Relaxed structures from a DFT study of these cases:
- a layer of atomic O on the Al-terminated θ-CuAl2(001) surface; 5.5 O atoms/nm²
- subsurface interstitial O under the Al-terminated θ-CuAl2(001) surface
- inward diffusion of O at the Al-terminated θ-CuAl2(001) surface
- outward diffusion of O at the Al-terminated θ-CuAl2(001) surface
- the transition state for diffusion of O into the Al-terminated θ-CuAl2(001) surface

They can include metastable forms, forms that only their symmetry keeps from distorting, and reference structures, such as a clean host or a free molecule. Many lattices were held, and may come from another functional. Learned potentials proposed many of the starting structures, and made any amorphous part.

A slab (48 Al, 20 Cu and 4 O atoms), relaxed in rev-vdW-DF2 with the first 24 atoms held:
72
Lattice="8.5418 0 0 0 8.5418 0 0 0 25.7" pbc="T T F"
Al 2.135 0.783 5.5
Al 5.054 2.135 5.5
Al 7.758 2.135 5.5
Al 2.135 3.488 5.5
Al 6.406 5.054 5.5
Al 0.783 6.406 5.5
Al 3.488 6.406 5.5
Al 6.406 7.758 5.5
Cu 0 0 6.717
Cu 4.271 0 6.717
Cu 0 4.271 6.717
Cu 4.271 4.271 6.717
Al 6.406 0.783 7.934
Al 0.783 2.135 7.934
Al 3.488 2.135 7.934
Al 6.406 3.488 7.934
Al 2.135 5.054 7.934
Al 5.054 6.406 7.934
Al 7.758 6.406 7.934
Al 2.135 7.758 7.934
Cu 0 0 9.15
Cu 4.271 0 9.15
Cu 0 4.271 9.15
Cu 4.271 4.271 9.15
Al 5.055 2.135 10.345
Al 2.134 3.511 10.344
Al 6.412 5.06 10.346
Al 3.504 6.418 10.348
Al 2.136 0.779 10.357
Al 7.785 2.131 10.364
Al 0.784 6.414 10.355
Al 6.413 7.779 10.376
Cu 4.277 4.272 11.545
Cu 0.015 0.005 11.584
Cu 4.271 0.016 11.57
Cu 0.002 4.273 11.564
Al 2.132 5.08 12.743
Al 6.426 0.782 12.808
Al 0.796 2.126 12.784
Al 3.466 2.132 12.762
Al 6.419 3.477 12.766
Al 5.073 6.426 12.765
Al 7.777 6.421 12.807
Al 2.138 7.762 12.804
Cu 4.254 4.283 13.926
Cu 4.274 0.01 14.005
Cu 0.037 4.252 13.983
Cu 0.029 0.017 14.055
Al 5.051 2.157 15.094
Al 6.437 5.015 15.114
Al 3.462 6.446 15.137
Al 7.756 2.13 15.162
Al 2.159 3.511 15.187
Al 0.747 6.406 15.185
Al 6.434 7.687 15.17
Al 2.174 0.688 15.308
Cu 4.281 4.353 16.323
Cu 4.369 0.056 16.497
Cu 0.017 4.185 16.461
Cu 0.009 0.073 16.609
Al 6.457 1.002 17.436
Al 1.233 2.178 17.517
Al 7.964 6.392 17.627
Al 4.904 6.456 17.591
Al 3.999 2.316 17.701
Al 6.385 4.048 17.678
Al 2.218 4.99 17.877
Al 2.155 7.661 17.863
O 5.833 2.455 18.403
O 6.411 5.811 18.419
O 0.989 6.299 18.493
O 3.368 6.371 18.511

A slab (48 Al, 20 Cu and 4 O atoms), relaxed in rev-vdW-DF2 with the first 24 atoms held:
72
Lattice="8.5418 0 0 0 8.5418 0 0 0 25.7" pbc="T T F"
Al 2.135 0.783 5.5
Al 5.054 2.135 5.5
Al 7.758 2.135 5.5
Al 2.135 3.488 5.5
Al 6.406 5.054 5.5
Al 0.783 6.406 5.5
Al 3.488 6.406 5.5
Al 6.406 7.758 5.5
Cu 0 0 6.717
Cu 4.271 0 6.717
Cu 0 4.271 6.717
Cu 4.271 4.271 6.717
Al 6.406 0.783 7.934
Al 0.783 2.135 7.934
Al 3.488 2.135 7.934
Al 6.406 3.488 7.934
Al 2.135 5.054 7.934
Al 5.054 6.406 7.934
Al 7.758 6.406 7.934
Al 2.135 7.758 7.934
Cu 0 0 9.15
Cu 4.271 0 9.15
Cu 0 4.271 9.15
Cu 4.271 4.271 9.15
Al 2.127 0.784 10.349
Al 5.066 2.135 10.309
Al 7.784 2.137 10.341
Al 2.123 3.494 10.347
Al 6.412 5.048 10.365
Al 0.761 6.416 10.397
Al 3.499 6.419 10.351
Al 6.413 7.786 10.388
Cu 4.254 4.273 11.548
Cu 0.009 0.024 11.604
Cu 4.252 0.018 11.567
Cu 0.003 4.263 11.589
Al 3.679 2.138 12.741
Al 2.102 5.127 12.737
Al 5.066 6.433 12.742
Al 6.415 0.792 12.817
Al 0.513 2.137 12.842
Al 6.414 3.493 12.783
Al 7.771 6.432 12.826
Al 2.108 7.738 12.785
O 2.131 2.156 13.789
Cu 4.284 4.328 13.92
Cu 4.297 8.526 13.999
Cu 8.492 4.337 14.058
Cu 8.486 8.521 14.124
Al 2.131 0.71 15.148
Al 5.094 2.149 15.145
Al 2.08 3.597 15.097
Al 3.473 6.443 15.128
Al 6.379 5.015 15.171
Al 6.369 7.698 15.182
Al 7.753 2.173 15.308
Al 0.796 6.425 15.275
Cu 4.168 4.284 16.301
Cu 4.296 0.022 16.497
Cu 8.482 4.293 16.644
Cu 8.525 0.028 16.739
Al 6.388 1.026 17.418
Al 7.473 6.464 17.446
Al 1.174 2.159 17.457
Al 2.14 4.841 17.594
Al 2.183 7.93 17.627
Al 3.885 2.235 17.677
Al 6.194 4.028 17.716
Al 4.476 6.371 17.672
O 5.7 2.418 18.434
O 6.037 5.793 18.446
O 2.749 6.361 18.459

A slab (48 Al, 20 Cu and 4 O atoms), relaxed in rev-vdW-DF2 with the first 24 atoms held:
72
Lattice="8.5418 0 0 0 8.5418 0 0 0 25.7" pbc="T T F"
Al 2.135 0.783 5.5
Al 5.054 2.135 5.5
Al 7.758 2.135 5.5
Al 2.135 3.488 5.5
Al 6.406 5.054 5.5
Al 0.783 6.406 5.5
Al 3.488 6.406 5.5
Al 6.406 7.758 5.5
Cu 0 0 6.717
Cu 4.271 0 6.717
Cu 0 4.271 6.717
Cu 4.271 4.271 6.717
Al 6.406 0.783 7.934
Al 0.783 2.135 7.934
Al 3.488 2.135 7.934
Al 6.406 3.488 7.934
Al 2.135 5.054 7.934
Al 5.054 6.406 7.934
Al 7.758 6.406 7.934
Al 2.135 7.758 7.934
Cu 0 0 9.15
Cu 4.271 0 9.15
Cu 0 4.271 9.15
Cu 4.271 4.271 9.15
Al 3.501 6.415 10.341
Al 2.127 0.774 10.374
Al 5.035 2.132 10.354
Al 7.778 2.135 10.375
Al 2.121 3.505 10.359
Al 6.41 5.05 10.361
Al 0.755 6.411 10.373
Al 6.411 7.784 10.378
Cu 4.273 4.275 11.549
Cu 8.528 -0.001 11.592
Cu 8.523 4.277 11.578
Cu 4.278 8.54 11.569
Al 3.431 2.118 12.72
Al 2.11 5.089 12.712
Al 6.417 0.78 12.827
Al 0.746 2.127 12.784
Al 6.413 3.476 12.783
Al 5.072 6.412 12.763
Al 7.77 6.415 12.83
Al 2.116 7.784 12.763
Cu 4.246 4.239 13.926
Cu 4.268 0.015 14.002
Cu 8.533 4.268 14.044
Cu 8.522 0.003 14.098
Al 5.057 2.131 15.134
Al 2.116 3.65 15.089
Al 3.513 6.419 15.116
Al 2.151 0.457 15.224
Al 7.731 2.157 15.189
Al 6.397 4.999 15.153
Al 0.794 6.402 15.23
Al 6.398 7.695 15.17
O 1.972 2.085 15.972
Cu 4.226 4.309 16.336
Cu 4.381 0.012 16.541
Cu 8.481 4.332 16.646
Cu 0.009 8.502 16.779
Al 6.483 1.066 17.401
Al 7.537 6.459 17.518
Al 1.074 2.172 17.608
Al 2.157 4.853 17.604
Al 6.248 4.062 17.734
Al 4.524 6.384 17.696
Al 3.969 2.245 17.777
Al 2.247 8.013 17.765
O 5.805 2.438 18.446
O 6.079 5.814 18.486
O 2.773 6.373 18.464
